Relaxed structures: Pnma SrY2O4(001) on Fd-3m Ge(111)

2 cells of SrY2O4(001) on 5 of Ge(111), with [010] along [1-21]; the film is strained by +1.8% and −0.3% in the plane and −0.6% along its normal. The learned potential PET-MAD placed the film on the substrate, for up to three pairs of terminations. DFT then relaxed up to 6 Å on each side of the interface, with the rest of the substrate held and the rest of the film rigid, and the same atoms of each slab alone.

The interface (70 Ge, 5 H, 64 O, 16 Sr and 32 Y atoms), relaxed in r2SCAN+rVV10:
187
Lattice="0 6.9296 0 -10.002 -3.4648 0 0 0 60.48" pbc="T T F"
H -7.991 -2.309 7.034
H -9.992 1.156 7.034
H -5.991 1.156 7.034
H -1.99 1.156 7.034
H -3.99 4.621 7.034
Ge -7.993 -2.308 8.576
Ge -9.993 1.157 8.576
Ge -5.992 1.157 8.576
Ge -1.992 1.157 8.576
Ge -3.992 4.622 8.576
Ge -9.994 -1.153 9.355
Ge -5.993 -1.153 9.355
Ge -7.994 2.312 9.355
Ge -3.993 2.312 9.355
Ge -1.992 5.776 9.355
Ge -9.995 -1.154 11.8
Ge -5.994 -1.154 11.8
Ge -7.994 2.31 11.8
Ge -3.993 2.311 11.8
Ge -1.993 5.775 11.8
Ge -7.995 0 12.622
Ge -3.994 0 12.622
Ge -9.995 3.465 12.622
Ge -5.994 3.465 12.622
Ge -1.993 3.465 12.622
Ge -8.002 0 15.071
Ge -4.001 0 15.071
Ge 0 0 15.071
Ge -6.001 3.465 15.071
Ge -2 3.465 15.071
Ge -8.002 -2.31 15.888
Ge -6.001 1.155 15.888
Ge -2 1.155 15.888
Ge -4.001 4.62 15.888
Ge 0 4.62 15.888
Ge -8.002 -2.31 18.338
Ge -6.001 1.155 18.338
Ge -2 1.155 18.338
Ge -4.001 4.62 18.338
Ge 0 4.62 18.338
Ge -6.001 -1.155 19.155
Ge -8.002 2.31 19.155
Ge -4.001 2.31 19.155
Ge 0 2.31 19.155
Ge -2 5.775 19.155
Ge -6.001 -1.155 21.605
Ge -8.002 2.31 21.605
Ge -4.001 2.31 21.605
Ge 0 2.31 21.605
Ge -2 5.775 21.605
Ge -8.002 0 22.421
Ge -4.001 0 22.421
Ge 0 0 22.421
Ge -6.001 3.465 22.421
Ge -2 3.465 22.421
Ge -8.014 -0.009 24.854
Ge -3.97 0.002 24.865
Ge -0.001 0.029 24.909
Ge -1.992 3.449 24.855
Ge -6.009 3.471 24.877
Ge -6.003 1.129 25.624
Ge -3.989 4.609 25.668
Ge -0.011 4.62 25.654
Ge -7.987 -2.29 25.771
Ge -2.018 1.172 25.787
Ge -6.099 1.178 28.041
Ge -0.035 4.599 28.074
Ge -3.84 4.655 28.101
Ge -8.028 -2.316 28.26
Ge -1.968 1.134 28.272
Ge -5.844 -1.137 28.908
Ge -4.135 2.331 28.892
Ge -8.081 2.245 28.992
Ge -0.017 2.376 29.174
Ge -1.922 5.752 29.161
O -5.478 -1.045 30.749
O -4.671 2.419 30.664
Sr -7.785 -1.033 31.688
Sr -7.743 2.422 31.974
Y -4.493 0.672 32.087
O -2.356 0.681 32.109
Y -1.093 2.407 32.143
Y -4.486 4.16 32.082
Y -1.098 5.87 32.138
O -2.356 4.133 32.214
O -9.465 -2.803 32.445
O -9.466 0.701 32.454
O -6.523 0.671 33.167
O -6.508 4.166 33.161
O -4.128 -1.041 33.593
O -4.16 2.404 33.594
O -0.968 2.404 34.348
O -0.981 5.883 34.358
Y -9.481 -2.781 34.73
Y -6.034 -1.05 34.736
Y -9.479 0.676 34.731
Y -5.998 2.414 34.794
Sr -2.776 0.674 35.05
Sr -2.772 4.148 35.023
O -8.149 2.413 35.432
O -8.156 -1.052 35.469
O -5.419 0.673 35.968
O -5.418 4.158 35.966
O -0.378 0.678 36.745
O -0.378 4.143 36.745
O -3.131 -1.045 37.225
O -3.131 2.42 37.225
Sr -7.761 0.678 37.533
Sr -7.761 4.143 37.533
Y -4.451 0.68 37.983
Y -1.004 2.415 37.977
Y -4.451 4.145 37.983
Y -1.004 5.879 37.977
O -5.986 -1.046 38.37
O -5.986 2.419 38.37
O -8.976 -1.057 39.081
O -8.976 2.408 39.081
O -1.526 0.688 39.513
O -1.526 4.153 39.513
O -4.516 0.679 40.224
O -4.516 4.144 40.224
Y -9.498 -2.783 40.617
Y -6.051 -1.047 40.611
Y -9.498 0.682 40.617
Y -6.051 2.418 40.611
Sr -2.739 2.419 41.062
Sr -2.739 5.883 41.062
O -7.373 0.677 41.372
O -7.373 4.142 41.372
O -0.129 2.42 41.846
O -0.129 5.885 41.846
O -5.127 -1.045 42.655
O -5.127 2.42 42.655
O -2.372 0.677 43.131
O -2.372 4.141 43.131
Sr -7.742 -1.043 43.442
Sr -7.742 2.422 43.442
Y -4.497 0.682 43.885
Y -1.051 2.415 43.892
Y -4.497 4.146 43.885
Y -1.051 5.88 43.892
O -9.519 -2.786 44.279
O -9.519 0.679 44.279
O -6.529 0.69 44.989
O -6.529 4.155 44.989
O -3.975 -1.056 45.422
O -3.975 2.409 45.422
O -0.986 2.418 46.134
O -0.986 5.883 46.134
Y -9.452 -2.787 46.521
Y -6.005 -1.051 46.525
Y -9.452 0.678 46.521
Y -6.005 2.414 46.525
Sr -2.761 0.679 46.97
Sr -2.761 4.144 46.97
O -8.131 -1.046 47.28
O -8.131 2.419 47.28
O -5.378 0.677 47.758
O -5.378 4.142 47.758
O -0.378 0.678 48.563
O -0.378 4.143 48.563
O -3.182 -1.055 49.006
O -3.182 2.41 49.006
Sr -7.844 0.681 49.416
Sr -7.844 4.146 49.416
Y -4.445 0.678 49.802
Y -1.017 2.41 49.767
Y -4.445 4.143 49.802
Y -1.017 5.875 49.767
O -5.987 -1.054 50.181
O -5.987 2.411 50.181
O -9.051 -1.054 50.85
O -9.051 2.411 50.85
O -1.723 0.677 51.205
O -1.723 4.142 51.205
O -4.599 0.677 52.224
O -4.599 4.142 52.224
Y -6.281 -1.055 52.315
Y -6.281 2.409 52.315
Y -9.641 -2.788 52.533
Y -9.641 0.677 52.533
Sr -2.753 2.409 52.687
Sr -2.753 5.874 52.687
O -7.449 0.677 52.841
O -7.449 4.142 52.841
O -0.558 2.41 53.45
O -0.558 5.875 53.45

The strained slab of Pnma SrY2O4(001) alone (64 O, 16 Sr and 32 Y atoms), relaxed in r2SCAN+rVV10:
112
Lattice="0 6.9296 0 -10.002 -3.4648 0 0 0 35.84" pbc="T T F"
O -5.533 -1.05 6.735
O -5.534 2.415 6.735
O -2.438 0.682 7.327
O -2.439 4.147 7.328
Sr -7.726 -1.05 7.499
Sr -7.726 2.415 7.499
Y -4.626 0.683 7.665
Y -4.626 4.147 7.665
Y -1.263 2.415 7.836
Y -1.264 5.88 7.836
O -9.591 -2.783 7.94
O -9.591 0.682 7.939
O -6.694 0.683 8.963
O -6.693 4.148 8.962
O -4.052 -1.049 9.337
O -4.053 2.415 9.337
O -0.992 2.414 9.969
O -0.992 5.879 9.969
Y -9.457 -2.783 10.357
Y -6.016 -1.049 10.421
Y -9.456 0.682 10.357
Y -6.016 2.416 10.421
Sr -2.83 0.684 10.773
Sr -2.83 4.148 10.771
O -8.188 -1.05 11.125
O -8.188 2.414 11.125
O -5.426 0.684 11.644
O -5.426 4.149 11.643
O -0.375 0.679 12.397
O -0.375 4.144 12.397
O -3.127 -1.043 12.877
O -3.127 2.422 12.877
Sr -7.758 0.68 13.185
Sr -7.758 4.144 13.185
Y -4.448 0.682 13.635
Y -1.001 2.416 13.629
Y -4.448 4.147 13.635
Y -1.001 5.881 13.629
O -5.983 -1.044 14.022
O -5.983 2.421 14.022
O -8.973 -1.055 14.732
O -8.973 2.41 14.732
O -1.523 0.69 15.165
O -1.523 4.155 15.165
O -4.513 0.681 15.876
O -4.513 4.146 15.876
Y -9.495 -2.781 16.268
Y -6.048 -1.045 16.263
Y -9.495 0.683 16.268
Y -6.048 2.42 16.263
Sr -2.736 2.42 16.714
Sr -2.736 5.885 16.714
O -7.37 0.679 17.024
O -7.37 4.144 17.024
O -0.126 2.422 17.498
O -0.126 5.886 17.498
O -5.123 -1.043 18.307
O -5.123 2.421 18.307
O -2.369 0.678 18.783
O -2.369 4.143 18.783
Sr -7.739 -1.041 19.094
Sr -7.739 2.424 19.094
Y -4.494 0.683 19.537
Y -1.048 2.417 19.544
Y -4.494 4.148 19.537
Y -1.048 5.882 19.544
O -9.516 -2.785 19.93
O -9.516 0.68 19.93
O -6.526 0.692 20.641
O -6.526 4.157 20.641
O -3.972 -1.054 21.074
O -3.972 2.411 21.074
O -0.983 2.42 21.785
O -0.983 5.884 21.785
Y -9.449 -2.785 22.172
Y -6.002 -1.049 22.177
Y -9.449 0.68 22.172
Y -6.002 2.416 22.177
Sr -2.758 0.68 22.622
Sr -2.758 4.145 22.622
O -8.128 -1.044 22.931
O -8.128 2.421 22.931
O -5.375 0.679 23.409
O -5.375 4.143 23.409
O -0.375 0.679 24.215
O -0.375 4.144 24.215
O -3.179 -1.053 24.658
O -3.179 2.412 24.658
Sr -7.841 0.683 25.068
Sr -7.841 4.147 25.068
Y -1.014 2.412 25.419
Y -1.014 5.877 25.419
Y -4.442 0.679 25.454
Y -4.442 4.144 25.454
O -5.984 -1.052 25.833
O -5.984 2.413 25.833
O -9.048 -1.052 26.501
O -9.048 2.413 26.501
O -1.72 0.679 26.857
O -1.72 4.144 26.857
O -4.596 0.679 27.876
O -4.596 4.144 27.876
Y -6.278 -1.054 27.967
Y -6.278 2.411 27.967
Y -9.638 -2.786 28.185
Y -9.638 0.679 28.185
Sr -2.75 2.411 28.339
Sr -2.75 5.875 28.339
O -7.446 0.679 28.493
O -7.446 4.144 28.493
O -0.555 2.411 29.102
O -0.555 5.876 29.102
